Relaxed structures: Pm-3m ThRh3(110) on Pm-3m CsCl(110)

1 cell of ThRh3(110) on 1 of CsCl(110), with [001] along [001]; the film is strained by −0.1% and −0.1% in the plane and +0.2% along its normal. The learned potential PET-MAD placed the film on the substrate, for up to three pairs of terminations. DFT then relaxed up to 6 Å on each side of the interface, with the rest of the substrate held and the rest of the film rigid, and the same atoms of each slab alone.

The interface (7 Cl, 7 Cs, 12 Rh and 4 Th atoms), relaxed in r2SCAN+rVV10:
30
Lattice="4.0925 0 0 0 5.7877 0 0 0 43.2" pbc="T T F"
Cs 0.004 -0.001 6.596
Cl 2.047 2.89 6.617
Cl 2.044 0.001 9.463
Cs 0.008 2.9 9.484
Cs 0 0 12.395
Cl 2.046 2.894 12.395
Cl 2.046 0 15.289
Cs 0 2.894 15.289
Cs 0 0 18.183
Cl 2.046 2.894 18.183
Cs 4.091 2.894 21.042
Cl 2.045 0.001 21.063
Cl 2.044 2.894 23.907
Cs 4.09 0 24.009
Th 2.043 2.893 26.877
Rh 2.043 -0.001 26.996
Rh 4.09 1.467 28.209
Rh 4.09 4.319 28.209
Th 2.043 -0.001 29.744
Rh 2.043 2.894 29.723
Rh 4.09 1.464 31.174
Rh 4.089 4.323 31.175
Rh 2.042 0.002 32.618
Th 2.044 2.893 32.627
Rh 4.089 1.391 34.007
Rh 4.088 4.393 34.007
Rh 2.042 2.897 35.438
Th 2.04 5.785 35.726
Rh 4.088 1.562 36.647
Rh 4.089 4.215 36.65

The strained slab of Pm-3m ThRh3(110) alone (12 Rh and 4 Th atoms), relaxed in r2SCAN+rVV10:
16
Lattice="4.0925 0 0 0 5.7877 0 0 0 23.04" pbc="T T F"
Th 2.042 2.894 6.653
Rh 2.042 5.785 6.704
Rh 4.088 1.461 7.943
Rh 4.088 4.325 7.944
Rh 2.042 2.893 9.43
Th 2.042 -0.001 9.47
Rh 4.088 1.465 10.905
Rh 4.088 4.323 10.906
Rh 2.041 0.003 12.346
Th 2.043 2.894 12.355
Rh 4.088 1.392 13.735
Rh 4.088 4.394 13.736
Rh 2.041 2.898 15.167
Th 2.039 5.786 15.455
Rh 4.087 1.562 16.376
Rh 4.088 4.216 16.379

The interface (7 Cl, 7 Cs, 12 Rh and 4 Th atoms), relaxed in r2SCAN+rVV10:
30
Lattice="4.0925 0 0 0 5.7877 0 0 0 43.2" pbc="T T F"
Cs 0.004 -0.001 6.724
Cl 2.047 2.89 6.744
Cl 2.044 0.001 9.59
Cs 0.008 2.9 9.612
Cs 0 0 12.523
Cl 2.046 2.894 12.523
Cl 2.046 0 15.417
Cs 0 2.894 15.417
Cs 0 0 18.311
Cl 2.046 2.894 18.311
Cs 0.012 2.864 21.2
Cl 2.059 5.765 21.18
Cl 2.072 2.863 24.098
Cs 0.025 5.694 24.059
Rh 2.095 3.119 26.549
Rh 2.097 0.023 26.799
Th 0.052 1.727 27.811
Rh 0.051 4.575 27.923
Rh 2.1 0.294 29.406
Rh 2.099 3.107 29.351
Rh 0.053 1.686 30.797
Th 0.053 4.574 30.794
Rh 2.099 0.236 32.227
Rh 2.1 3.126 32.227
Th 0.052 1.685 33.69
Rh 0.052 4.579 33.695
Rh 2.1 0.2 35.181
Rh 2.101 3.157 35.184
Rh 0.054 1.677 36.439
Th 0.056 4.58 36.498

The strained slab of Pm-3m ThRh3(110) alone (12 Rh and 4 Th atoms), relaxed in r2SCAN+rVV10:
16
Lattice="4.0925 0 0 0 5.7877 0 0 0 23.04" pbc="T T F"
Rh 2.105 0.107 6.619
Rh 2.105 3.213 6.618
Th 0.059 1.662 7.657
Rh 0.059 4.556 7.805
Rh 2.105 0.261 9.267
Rh 2.106 3.061 9.268
Rh 0.059 1.661 10.67
Th 0.059 4.555 10.68
Rh 2.105 0.216 12.109
Rh 2.106 3.105 12.109
Th 0.058 1.664 13.572
Rh 0.058 4.558 13.577
Rh 2.106 0.179 15.064
Rh 2.107 3.136 15.067
Rh 0.06 1.657 16.322
Th 0.062 4.559 16.381

The interface (7 Cl, 7 Cs, 12 Rh and 4 Th atoms), relaxed in r2SCAN+rVV10:
30
Lattice="4.0925 0 0 0 5.7877 0 0 0 44.8" pbc="T T F"
Cs 0.004 -0.001 7.112
Cl 2.047 2.89 7.132
Cl 2.044 0.001 9.978
Cs 0.008 2.9 10
Cs 0 0 12.911
Cl 2.046 2.894 12.911
Cl 2.046 0 15.805
Cs 0 2.894 15.805
Cs 0 0 18.698
Cl 2.046 2.894 18.698
Cl 2.04 0.029 21.593
Cs 4.087 2.915 21.577
Cs 4.083 0.016 24.512
Cl 2.038 2.988 24.457
Rh 1.999 3.701 26.806
Th 4.044 2.066 27.965
Rh 4.048 4.958 28.061
Rh 1.999 0.67 29.383
Rh 1.999 3.539 29.479
Rh 4.045 2.166 30.851
Th 4.045 5.072 30.896
Rh 1.999 0.772 32.339
Rh 1.999 3.662 32.337
Th 4.047 2.231 33.749
Rh 4.044 5.11 33.796
Rh 1.999 0.683 35.124
Rh 1.996 3.666 35.274
Rh 4.045 2.141 36.551
Th 4.047 4.967 36.79
Rh 1.999 1.04 37.687

The strained slab of Pm-3m ThRh3(110) alone (12 Rh and 4 Th atoms), relaxed in r2SCAN+rVV10:
16
Lattice="4.0925 0 0 0 5.7877 0 0 0 24" pbc="T T F"
Rh 1.993 3.93 6.642
Th 4.039 2.017 7.529
Rh 4.039 4.974 7.769
Rh 1.993 0.705 9.044
Rh 1.993 3.516 9.178
Rh 4.039 2.179 10.487
Th 4.039 5.089 10.586
Rh 1.993 0.781 12.006
Rh 1.993 3.67 12.004
Th 4.04 2.239 13.416
Rh 4.037 5.119 13.464
Rh 1.992 0.692 14.791
Rh 1.99 3.674 14.941
Rh 4.038 2.15 16.218
Th 4.041 4.975 16.457
Rh 1.993 1.048 17.354
